Crystal record: Mg2Pt5P2 (P4/mmm)

Mg2Pt5P2 was built from Mg2Pd5P2 (P4/mmm; itself a constructed crystal) by replacing Pd by Pt.

VASP relaxed the cell in r2SCAN, with PBE PAW potentials (Mg, P, Pt), a 450 eV cutoff, Gaussian smearing of 0.1 eV. A copy was also relaxed with PBEsol (VASP).

Computing times, on virtual CPUs of a shared Intel Xeon server
Method | k-points | One run
r2SCAN (VASP) | 8×8×4 | not given
r2SCAN (GPAW) | 8×8×4 | 2.5 min on 8 CPUs
PBEsol (VASP) | 8×8×4 | not given
r2SCAN+rVV10 (VASP) | 8×8×4 | not given
MS-B86bl (VASP) | 8×8×4 | not given
One run is the wall time to compute the 9-atom cell from scratch, at fixed geometry with those k-points, plus any analysis of its bands, orbitals and charges, which differs between methods.

The formation energy's elemental references include orthorhombic P. The density of states is a broadened average over interpolated bands, and can be 20% or more from the value at the Fermi level itself.

Property | r2SCAN | PBEsol
Formation energy (eV/atom) | −0.736 | −0.707
Volume per atom (Å³) | 15.40 | 15.24
Bulk modulus (GPa) | n/a | 182
Density of states at E_F (states/eV per atom) | 0.20 | 0.21
Shear modulus (GPa) | n/a | 57
Debye temperature from elasticity (K) | n/a | 282
Highest phonon at Γ (cm⁻¹) | n/a | 517

It has no band gap in r2SCAN, and the states at the Fermi level are mainly Pt d. The machine-learned potential SevenNet-l3i5 has no result, as it relaxes the parent to another structure.

At 0 K, PBEsol finds no imaginary vibration at the zone centre.

The crystal is tetragonal (P4/mmm). Its primitive cell in fractional coordinates:
a, b, c = 4.062, 4.062, 8.402 Å; α, β, γ = 90°, 90°, 90°
Mg 0 0 0
Mg 0 0 0.5
P 0.5 0.5 0.3743
P 0.5 0.5 0.6257
Pt 0.5 0.5 0
Pt 0 0.5 0.2385
Pt 0 0.5 0.7615
Pt 0.5 0 0.2385
Pt 0.5 0 0.7615